Relaxed surfaces of Zn2WO4 (C2/c)

Miller indices refer to the conventional cell with roughly a = 7.9 Å, b = 10.9 Å, c = 4.8 Å, beta = 114.8°. A slab's termination, or an adsorbate's site, needn't be the most stable one. Unless it was free, the lattice is the bulk crystal's, which may come from another functional.

A (33-1) slab (40 O, 10 W and 20 Zn atoms), relaxed in r2SCAN+rVV10+U:
70
Lattice="6.6811 0 0 1.0928 13.0788 0 0 0 26.9781" pbc="T T F"
O 4.52 11.768 7.299
Zn 1.353 1.628 8.322
O 6.915 11.21 8.813
Zn 1.468 12.686 8.854
W 4.836 11.731 8.969
O 2.161 9.305 9.104
O 6.581 7.77 9.2
O 4.438 0.335 9.33
O 2.344 2.901 9.375
O 5.062 9.847 9.433
W 7.142 9.447 9.577
O 3.157 11.932 9.668
Zn 3.797 8.46 9.823
Zn 6.347 6.165 10.171
O 6.659 0.289 10.908
Zn 3.332 6.456 10.883
O 4.695 2.452 10.96
Zn 5.887 4.026 10.985
W 2.616 2.837 11.129
W 4.954 0.562 11.329
O 7.211 9.643 11.333
O 5.349 11.902 11.329
O 2.773 1.011 11.525
O 3.266 4.592 11.464
O 1.23 6.775 11.626
O 0.918 3.108 11.687
Zn 2.868 12.322 11.69
Zn 5.388 10.273 12.394
Zn 1.884 10.51 12.802
O 5.055 0.752 13.125
O 5.495 4.431 13.111
O 3.523 6.535 13.11
Zn 4.539 8.274 13.214
O 3.104 2.963 13.329
W 1.335 6.941 13.395
W 3.801 4.684 13.583
O 2.033 8.662 13.649
Zn 0.598 3.351 13.764
O 1.613 5.089 13.868
O 6.322 7.193 13.867
O 6.762 10.873 13.853
Zn 3.253 1.115 14.176
Zn 6.43 1.351 14.584
O 4.218 8.516 15.291
Zn 3.361 12.382 15.288
O 3.906 4.85 15.352
O 1.871 7.033 15.514
O 2.363 10.613 15.453
O 4.607 1.981 15.645
W 6.864 11.062 15.65
O 7.562 12.801 15.649
W 2.521 8.787 15.849
Zn 5.931 7.599 15.993
O 7.123 9.172 16.018
Zn 1.805 5.168 16.095
O 5.159 11.336 16.07
Zn 5.47 5.459 16.807
Zn 1.339 3.164 17.155
O 3.072 12.771 17.31
W 4.675 2.178 17.401
O 6.755 1.778 17.545
O 2.792 8.724 17.603
O 7.38 11.289 17.648
O 5.237 3.855 17.778
O 2.975 2.32 17.875
W 1.393 12.972 18.009
Zn 4.761 12.018 18.124
O 4.903 0.415 18.165
Zn 3.783 9.996 18.656
O 1.71 12.936 19.679
